Relaxed structures: Pmmn Cu3Sn(100) on Fm-3m Be2C(111)

2 cells of Cu3Sn(100) on 6 of Be2C(111), with [010] along [1-21]; the film is strained by −3.0% and −3.6% in the plane and +3.9% along its normal. The learned potential PET-MAD placed the film on the substrate, for up to three pairs of terminations. DFT then relaxed up to 6 Å on each side of the interface, with the rest of the substrate held and the rest of the film rigid, and the same atoms of each slab alone.

The interface (96 Be, 48 C, 36 Cu and 12 Sn atoms), relaxed in r2SCAN+rVV10:
192
Lattice="0 5.2971 0 -9.1749 0 0 0 0 46.08" pbc="T T F"
Be -7.645 0.885 6.939
Be -4.587 0.885 6.939
Be -1.529 0.885 6.939
Be -6.116 3.534 6.939
Be -3.058 3.534 6.939
Be 0 3.534 6.939
C -9.173 1.767 7.412
C -6.115 1.767 7.412
C -3.057 1.767 7.412
C -7.644 4.415 7.412
C -4.586 4.415 7.412
C -1.528 4.415 7.412
Be -9.174 0.002 8.034
Be -6.115 0.002 8.034
Be -3.057 0.002 8.034
Be -7.645 2.65 8.034
Be -4.586 2.65 8.034
Be -1.528 2.65 8.034
Be -9.174 1.767 9.288
Be -6.115 1.767 9.288
Be -3.057 1.767 9.288
Be -7.644 4.415 9.288
Be -4.586 4.415 9.288
Be -1.528 4.415 9.288
C -6.116 0.001 9.925
C -3.058 0.001 9.925
C 0 0.001 9.925
C -7.646 2.649 9.925
C -4.587 2.649 9.925
C -1.529 2.649 9.925
Be -7.645 0.883 10.534
Be -4.587 0.883 10.534
Be -1.529 0.883 10.534
Be -6.116 3.532 10.534
Be -3.058 3.532 10.534
Be 0 3.532 10.534
Be -6.117 0 11.776
Be -3.058 0 11.776
Be 0 0 11.776
Be -7.646 2.649 11.776
Be -4.587 2.649 11.776
Be -1.529 2.649 11.776
C -7.646 0.883 12.4
C -4.587 0.883 12.4
C -1.529 0.883 12.4
C -6.117 3.531 12.4
C -3.058 3.531 12.4
C 0 3.531 12.4
Be -6.117 1.766 13.024
Be -3.058 1.766 13.024
Be 0 1.766 13.024
Be -7.646 4.414 13.024
Be -4.587 4.414 13.024
Be -1.529 4.414 13.024
Be -7.646 0.883 14.273
Be -4.587 0.883 14.273
Be -1.529 0.883 14.273
Be -6.117 3.531 14.273
Be -3.058 3.531 14.273
Be 0 3.531 14.273
C -6.117 1.766 14.897
C -3.058 1.766 14.897
C 0 1.766 14.897
C -7.646 4.414 14.897
C -4.587 4.414 14.897
C -1.529 4.414 14.897
Be -6.117 0 15.521
Be -3.058 0 15.521
Be 0 0 15.521
Be -7.646 2.649 15.521
Be -4.587 2.649 15.521
Be -1.529 2.649 15.521
Be -6.117 1.766 16.77
Be -3.058 1.766 16.77
Be 0 1.766 16.77
Be -7.646 4.414 16.77
Be -4.587 4.414 16.77
Be -1.529 4.414 16.77
C -6.117 0 17.394
C -3.058 0 17.394
C 0 0 17.394
C -7.646 2.649 17.394
C -4.587 2.649 17.394
C -1.529 2.649 17.394
Be -7.646 0.883 18.018
Be -4.587 0.883 18.018
Be -1.529 0.883 18.018
Be -6.117 3.531 18.018
Be -3.058 3.531 18.018
Be 0 3.531 18.018
Be -6.117 0 19.267
Be -3.058 0 19.267
Be 0 0 19.267
Be -7.646 2.649 19.267
Be -4.587 2.649 19.267
Be -1.529 2.649 19.267
C -7.646 0.883 19.891
C -4.587 0.883 19.891
C -1.529 0.883 19.891
C -6.117 3.531 19.891
C -3.058 3.531 19.891
C 0 3.531 19.891
Be -6.117 1.766 20.516
Be -3.058 1.766 20.516
Be 0 1.766 20.516
Be -7.646 4.414 20.516
Be -4.587 4.414 20.516
Be -1.529 4.414 20.516
Be -7.644 0.88 21.759
Be -4.588 0.883 21.764
Be -1.532 0.882 21.761
Be -6.115 3.529 21.762
Be -3.061 3.532 21.764
Be 0.001 3.528 21.762
C -6.121 1.756 22.381
C -3.053 1.76 22.384
C -0.001 1.772 22.383
C -7.64 4.406 22.38
C -4.588 4.424 22.39
C -1.536 4.408 22.384
Be -3.051 0.002 23.002
Be -7.631 2.641 22.993
Be -4.588 2.65 23.006
Be -1.542 2.646 22.994
Be -6.126 5.291 22.994
Be -0.001 5.293 22.993
Be -9.165 1.759 24.262
Be -6.107 1.753 24.287
Be -3.077 1.762 24.295
Be -7.657 4.416 24.283
Be -4.591 4.426 24.29
Be -1.52 4.421 24.285
C -4.59 2.65 24.833
C 0 5.292 24.825
C -3.047 0.008 24.925
C -7.638 2.637 24.906
C -1.536 2.651 24.919
C -6.133 5.29 24.926
Be -7.71 0.878 25.45
Be -1.454 0.892 25.439
Be -6.085 3.52 25.413
Be -3.103 3.535 25.434
Be -0.001 3.542 25.454
Be -4.603 0.923 25.558
Cu -1.928 2.536 27.133
Cu -6.561 5.096 27.131
Cu -2.699 5.274 27.071
Cu -7.01 2.371 27.196
Cu -0.031 1.115 27.924
Sn -4.483 3.598 27.979
Cu -4.714 1.042 28.133
Sn -8.982 3.843 28.124
Sn -2.375 1.067 29.535
Sn -6.986 1.063 29.651
Cu -2.353 3.713 30.137
Cu -6.979 3.708 30.196
Cu -4.677 2.389 30.339
Cu -0.126 2.383 30.309
Cu -4.697 5.026 30.317
Cu -0.129 5.092 30.358
Cu -6.292 2.349 32.334
Cu -1.722 2.322 32.306
Cu -6.3 5.07 32.336
Cu -1.712 5.073 32.335
Cu -8.678 1.069 32.453
Cu -4.1 1.065 32.455
Sn -8.582 3.709 32.494
Sn -3.972 3.717 32.483
Sn -7.077 1.066 34.643
Sn -2.49 1.066 34.643
Cu -4.796 2.398 34.661
Cu -0.209 2.398 34.661
Cu -6.965 3.715 34.675
Cu -2.377 3.715 34.675
Cu -4.795 5.031 34.663
Cu -0.208 5.031 34.663
Cu -8.635 1.067 36.869
Cu -4.047 1.067 36.869
Cu -6.29 2.337 36.875
Cu -1.703 2.337 36.875
Sn -8.592 3.715 36.853
Sn -4.005 3.715 36.853
Cu -6.29 5.092 36.876
Cu -1.702 5.092 36.876
Cu -4.781 2.392 39.005
Cu -0.193 2.392 39.005
Cu -6.992 3.715 39.007
Cu -2.405 3.715 39.007
Cu -4.78 5.038 39.007
Cu -0.192 5.038 39.007
Sn -7.064 1.068 39.353
Sn -2.477 1.068 39.353

The strained slab of Pmmn Cu3Sn(100) alone (36 Cu and 12 Sn atoms), relaxed in r2SCAN+rVV10:
48
Lattice="0 5.2971 0 -9.1749 0 0 0 0 25.6" pbc="T T F"
Sn -8.548 3.674 6.972
Sn -3.961 3.674 6.972
Cu -8.622 1.025 7.288
Cu -4.035 1.025 7.289
Cu -6.243 2.34 7.281
Cu -1.655 2.34 7.281
Cu -6.243 5.007 7.281
Cu -1.655 5.007 7.281
Sn -7.016 1.025 9.435
Sn -2.429 1.025 9.435
Cu -4.727 2.407 9.435
Cu -0.14 2.407 9.435
Cu -6.97 3.673 9.434
Cu -2.383 3.673 9.434
Cu -4.728 4.94 9.436
Cu -0.14 4.939 9.435
Cu -8.639 1.025 11.655
Cu -4.052 1.025 11.655
Cu -6.228 2.338 11.658
Cu -1.64 2.338 11.658
Sn -8.526 3.673 11.69
Sn -3.939 3.673 11.69
Cu -6.228 5.009 11.659
Cu -1.64 5.009 11.659
Sn -7.037 1.025 13.884
Sn -2.449 1.025 13.884
Cu -4.756 2.357 13.902
Cu -0.168 2.357 13.902
Cu -6.924 3.673 13.916
Cu -2.337 3.673 13.916
Cu -4.755 4.989 13.903
Cu -0.167 4.989 13.903
Cu -8.594 1.025 16.11
Cu -4.007 1.025 16.11
Cu -6.25 2.296 16.115
Cu -1.662 2.296 16.115
Sn -8.552 3.674 16.094
Sn -3.964 3.674 16.094
Cu -6.249 5.05 16.116
Cu -1.662 5.05 16.116
Cu -4.74 2.35 18.246
Cu -0.153 2.35 18.246
Cu -6.952 3.674 18.247
Cu -2.364 3.674 18.247
Cu -4.739 4.996 18.248
Cu -0.152 4.996 18.248
Sn -7.023 1.027 18.594
Sn -2.436 1.027 18.594
